Relaxed surfaces of PbGaF7 (P21/c)

Miller indices refer to the conventional cell with roughly a = 5.5 Å, b = 5.3 Å, c = 15.4 Å, beta = 100.2°. A slab's termination, or an adsorbate's site, needn't be the most stable one. Unless it was free, the lattice is the bulk crystal's, which may come from another functional.

A (001) slab (28 F, 4 Ga and 4 Pb atoms), relaxed in r2SCAN+rVV10:
36
Lattice="5.481 0 0 0 5.3295 0 0 0 29.7837" pbc="T T F"
F 5.005 1.04 7.086
F 3.411 3.698 7.65
F 1.076 2.99 8.944
F 1.756 0.183 8.965
Pb 5.371 1.241 8.994
Ga 2.765 3.89 9.265
F 3.67 2.237 9.792
F 4.377 4.884 9.788
F 0.438 1.415 11.012
F 2.323 4.031 11.11
F 3.799 0.496 12.517
F 4.419 2.992 12.522
Ga 5.413 1.437 12.833
F 0.907 5.153 12.914
F 1.585 2.385 12.987
Pb 2.721 4.118 13.246
F 5.346 1.468 14.676
F 4.033 4.326 14.758
F 2.844 1.661 15.026
F 1.531 4.133 15.107
Pb 4.156 1.453 16.538
F 5.292 5.05 16.796
F 0.489 2.488 16.87
Ga 1.464 4.102 16.951
F 2.458 0.327 17.261
F 3.078 3.161 17.267
F 4.554 1.366 18.674
F 0.958 4.08 18.771
F 2.5 2.219 19.996
F 3.207 4.901 19.992
Ga 4.112 1.225 20.519
F 0.32 0.325 20.839
F 5.121 2.847 20.819
Pb 1.506 3.906 20.79
F 3.466 1.033 22.134
F 1.872 3.705 22.698

A (110) slab (84 F, 12 Ga and 12 Pb atoms), relaxed in r2SCAN+rVV10:
108
Lattice="7.6449 0 0 -2.0017 15.2371 0 0 0 25.5764" pbc="T T F"
F 2.876 9.974 6.975
F 4.273 2.227 7.138
F 6.022 5.353 7.119
F 5.879 12.704 7.064
F 7.186 2.415 7.385
F -0.382 10.042 7.382
F 3.438 4.5 8.092
F 1.135 5.609 8.428
F 1.753 11.953 8.43
F 3.608 13.896 8.383
F 3.493 0.152 8.56
F 2.702 7.724 8.613
F 0.239 0.064 8.747
F -0.609 7.717 8.719
F 4.912 9.294 8.743
F 1.717 2.457 8.949
Pb 6.708 5.672 8.929
Pb 2.871 10.002 8.939
Pb 5.598 13.164 8.944
Ga -0.14 1.897 9.016
Pb 3.819 2.3 9.046
Ga 2.937 5.97 8.961
Ga -0.885 9.602 8.993
Ga 1.863 13.66 9.055
F 0.033 13.595 9.44
F 4.728 6.316 9.511
F 5.723 1.444 9.554
F 6.946 3.736 9.64
F 0.969 9.506 9.637
F 4.019 11.649 9.596
F -1.095 11.359 9.658
F 4.159 3.754 10.442
F 2.35 5.742 10.689
F 2.46 13.767 10.774
F 0.306 1.679 10.879
F -0.483 6.067 10.943
F 6.375 9.147 10.902
F 5.189 13.586 10.905
F 3.35 1.377 11.008
F 3.315 9.365 10.96
F 1.48 11.443 11.135
F 1.657 3.584 11.979
F -0.153 13.318 12.178
F 6.678 3.847 12.347
F 4.875 5.616 12.271
F 5.684 1.466 12.44
F 1.031 8.945 12.388
F 5.628 11.438 12.381
F 3.028 7.269 12.566
Pb 1.855 12.721 12.646
Pb 2.867 5.103 12.674
F -1.86 15.156 12.678
Ga 3.853 1.449 12.806
Ga 6.713 5.649 12.789
Ga 2.86 9.1 12.787
Ga 5.719 13.3 12.77
Pb 0.073 2.028 12.93
Pb -0.939 9.646 12.903
F 1.786 14.83 12.899
F 6.545 7.48 13.011
F 3.889 13.283 13.137
F 3.945 3.311 13.195
F 0.897 5.804 13.189
F 2.895 10.902 13.23
F 4.698 9.133 13.305
F 2.081 1.431 13.398
F 0.271 11.165 13.598
F 0.448 3.306 14.441
F 6.258 5.384 14.617
F 2.411 8.682 14.633
F -1.422 13.372 14.568
F 4.384 1.163 14.672
F 3.198 5.602 14.674
F 1.622 13.07 14.698
F 7.113 0.982 14.802
F -0.422 9.007 14.887
F 5.414 10.995 15.134
F 3.022 3.39 15.918
F 0.959 5.243 15.939
F 2.627 11.013 15.937
F 5.554 3.1 15.981
F 3.849 13.305 16.022
F 1.895 1.154 16.136
F 4.845 8.433 16.066
Ga 0.065 1.089 16.522
Pb 5.754 12.449 16.53
Pb 3.975 1.585 16.633
Pb 6.702 4.747 16.638
Ga 2.812 5.147 16.584
Ga -1.009 8.779 16.616
Pb 2.865 9.077 16.647
F 0.211 12.292 16.627
Ga 2.068 12.852 16.561
F 4.661 5.455 16.833
F 1.689 14.685 16.83
F 2.537 7.032 16.858
F -0.774 7.025 16.963
F -1.565 14.597 17.016
F 0.175 2.796 17.146
F 0.793 9.14 17.149
F 5.965 0.853 17.193
F 6.134 10.249 17.485
F 2.31 4.707 18.194
F 2.387 12.334 18.192
F 5.3 12.522 18.438
F 3.694 2.045 18.513
F 3.551 9.396 18.458
F 6.696 4.775 18.602

A (100) slab (56 F, 8 Ga and 8 Pb atoms), relaxed in r2SCAN+rVV10:
72
Lattice="5.3295 0 0 0 15.368 0 0 0 25.2653" pbc="T T F"
F 0.035 5.384 7.329
F 2.63 13.068 7.329
F 1.676 3.238 7.596
F 0.988 10.922 7.596
F 3.009 6.15 7.843
F 4.985 13.834 7.843
F 1.54 0.298 8.167
F 1.125 7.982 8.167
Ga 1.232 1.973 8.701
Ga 1.433 9.657 8.701
Pb 1.334 5.692 8.779
Pb 1.331 13.376 8.779
F 4.784 1.899 9.128
F 3.21 9.583 9.128
F 3.18 4.167 9.537
F 4.814 11.851 9.537
F 0.556 4.02 9.906
F 2.109 11.704 9.906
F 5.013 6.59 9.952
F 2.981 14.274 9.952
F 2.179 1.864 10.252
F 0.486 9.548 10.252
F 2.312 6.477 10.572
F 0.353 14.161 10.572
Pb 4.004 2.952 10.932
Pb 3.991 10.636 10.932
F 4.274 0.866 11.371
F 3.72 8.55 11.371
Ga 3.972 6.7 11.474
Ga 4.022 14.384 11.474
F 4.093 4.878 11.912
F 3.902 12.562 11.912
F 0.374 2.797 12.133
F 2.29 10.481 12.133
F 0.221 6.988 12.533
F 2.444 14.672 12.533
F 2.886 2.688 12.732
F 5.108 10.372 12.732
F 3.039 6.879 13.132
F 4.955 14.563 13.132
F 1.428 4.797 13.353
F 1.237 12.481 13.353
Ga 1.307 2.976 13.792
Ga 1.358 10.66 13.792
F 1.055 1.126 13.894
F 1.609 8.81 13.894
Pb 1.339 6.724 14.333
Pb 1.326 14.408 14.333
F 4.976 3.198 14.693
F 3.018 10.882 14.693
F 3.15 0.128 15.013
F 4.844 7.812 15.013
F 2.348 3.086 15.313
F 0.317 10.77 15.313
F 3.221 5.656 15.36
F 4.773 13.34 15.36
F 0.515 5.508 15.728
F 2.15 13.192 15.728
F 0.545 0.092 16.137
F 2.119 7.776 16.137
Pb 3.998 3.983 16.487
Pb 3.996 11.667 16.487
Ga 4.098 0.018 16.565
Ga 3.896 7.702 16.565
F 3.789 1.694 17.098
F 4.205 9.378 17.098
F 0.345 3.526 17.422
F 2.32 11.21 17.422
F 4.341 6.437 17.669
F 3.653 14.121 17.669
F 2.699 4.291 17.937
F 5.295 11.975 17.937

A (110) slab (140 F, 20 Ga and 20 Pb atoms), relaxed in r2SCAN+rVV10 with the first 70 atoms held:
180
Lattice="7.6449 0 0 -2.0017 15.2371 0 0 0 33.1558" pbc="T T F"
F 6.66 7.484 12.938
Ga 3.836 1.48 12.97
Pb 0.059 2.032 13.041
Ga 2.834 9.098 12.97
F 3.877 13.32 12.964
F 0.903 5.732 13.086
Pb -0.987 9.644 13.087
F 3.96 3.341 13.259
F 2.886 10.95 13.333
F 4.689 8.981 13.382
F 0.275 11.214 13.537
F 2.042 1.489 13.591
F 6.174 5.332 14.39
F -1.392 13.18 14.405
F 0.34 3.473 14.492
F 3.319 5.497 14.553
F 1.547 13.08 14.577
F 4.311 1.181 14.789
F 2.538 8.764 14.813
F 5.518 10.788 14.874
F 7.249 1.08 14.961
F -0.317 8.929 14.977
F 5.583 3.047 15.829
F 3.815 12.772 15.775
F 2.971 3.311 16.033
F 1.168 5.28 15.984
F 1.898 10.92 16.107
Pb 6.844 4.616 16.279
F 4.955 8.529 16.28
Pb 5.798 12.229 16.325
F 1.981 0.941 16.402
Ga 3.024 5.163 16.396
F -0.803 6.777 16.428
Ga 2.022 12.781 16.397
F 5.671 14.373 16.602
F 2.115 14.637 16.553
F 2.945 6.996 16.727
Ga 0.12 0.991 16.759
Pb 3.989 1.544 16.831
Ga -0.882 8.61 16.76
F 0.161 12.832 16.754
F 4.832 5.244 16.875
Pb 2.943 9.156 16.877
F 0.244 2.853 17.048
F -0.829 10.462 17.123
F 0.974 8.493 17.172
F 4.205 10.726 17.327
F 5.972 1.001 17.381
F 2.459 4.844 18.179
F 2.538 12.692 18.195
F 4.27 2.985 18.281
F -0.396 5.009 18.343
F 5.477 12.592 18.366
F 0.595 0.693 18.579
F 6.468 8.276 18.602
F 1.802 10.3 18.664
F 3.534 0.592 18.751
F 3.613 8.441 18.766
F 1.867 2.559 19.619
F 0.1 12.284 19.565
F 6.901 2.822 19.823
F 5.098 4.792 19.774
F 5.827 10.431 19.897
Pb 3.129 4.128 20.068
F 1.24 8.041 20.07
Pb 2.083 11.741 20.114
F 5.911 0.453 20.192
Ga 6.953 4.675 20.185
F 3.127 6.289 20.218
Ga 5.952 12.293 20.186
F 5.939 5.429 6.995
F 5.788 12.78 6.977
F 2.933 10.073 7.149
F 4.438 2.368 7.35
F 7.258 2.472 7.448
F -0.531 10.139 7.499
F 3.349 4.499 8.167
F 1.072 5.666 8.315
F 3.545 13.953 8.306
F 1.722 11.993 8.458
F 3.467 0.265 8.61
F 2.652 7.79 8.596
F 0.138 0.123 8.748
F -0.699 7.775 8.7
Pb 6.646 5.728 8.802
Ga 2.857 6.042 8.912
F 4.853 9.332 8.947
Pb 5.546 13.2 8.87
Ga 1.822 13.728 8.989
Ga -0.212 1.94 9.099
F 1.668 2.517 9.098
Ga -0.944 9.661 9.129
Pb 2.827 10.072 9.116
Pb 3.756 2.369 9.194
F -0.019 13.677 9.253
F 4.668 6.331 9.438
F 6.766 3.807 9.597
F 4.004 11.763 9.642
F 5.665 1.516 9.695
F 0.918 9.473 9.686
F -1.124 11.466 9.712
F 3.967 3.891 10.605
F 2.229 5.85 10.634
F 2.378 13.847 10.724
F -0.481 6.091 10.817
F 5.206 13.738 10.83
F 0.228 1.686 10.959
F 6.408 9.232 11.019
F 1.624 11.412 11.049
F 3.341 1.46 11.146
F 3.282 9.362 11.101
F 1.65 3.521 12.028
F -0.139 13.287 11.999
F 4.891 5.706 12.137
F 6.69 3.814 12.276
F 5.598 11.419 12.318
Pb 2.911 5.088 12.51
F 1.033 9.002 12.536
F 5.686 1.44 12.62
Ga 6.737 5.659 12.62
Pb 1.856 12.733 12.558
Ga 5.728 13.279 12.62
F 2.953 7.249 12.652
F -1.804 15.144 12.794
F 1.714 14.862 12.899
F -1.573 14.148 20.257
F 1.944 13.866 20.362
Ga 4.059 0.494 20.535
F -0.811 6.524 20.504
Ga 3.05 8.114 20.536
F 4.101 12.332 20.535
Pb 0.286 1.04 20.598
F 1.109 4.771 20.62
Pb -0.769 8.685 20.646
F 4.19 2.353 20.838
F 3.097 9.959 20.88
F 4.896 8.067 21.018
F 0.492 10.252 21.128
F 2.282 0.486 21.157
F -1.199 12.313 22.009
F 0.518 2.361 22.107
F 6.505 4.411 22.055
F 3.379 4.541 22.137
F 1.914 12.087 22.196
F 4.581 0.035 22.326
F 2.623 7.682 22.339
F 5.408 15.163 22.432
F -0.087 7.923 22.522
F 5.821 9.882 22.551
F 3.266 2.307 23.443
F 5.784 2.01 23.514
F 1.224 4.299 23.47
F 4.122 12.256 23.461
F 3.022 9.965 23.559
F 5.119 7.442 23.718
F 2.161 0.096 23.903
Pb 6.96 3.701 24.04
Ga 3.086 4.112 24.027
Pb 6.031 11.404 23.962
F 0.475 11.255 24.057
Ga 2.354 11.833 24.057
Ga 0.32 0.045 24.166
F 4.934 4.441 24.209
Ga -0.715 7.731 24.244
Pb 4.241 0.573 24.285
Pb 3.141 8.045 24.354
F 2.004 13.65 24.408
F 2.841 5.998 24.456
F -1.325 13.508 24.546
F -0.509 5.983 24.56
F 0.42 1.78 24.698
F 1.07 8.107 24.841
F 4.241 15.056 24.849
F -1.207 9.274 24.989
F 2.673 3.634 25.657
F 2.529 11.301 25.708
F 5.349 11.405 25.806
F 6.854 3.699 26.006
F 3.999 0.993 26.179
F 3.848 8.344 26.16
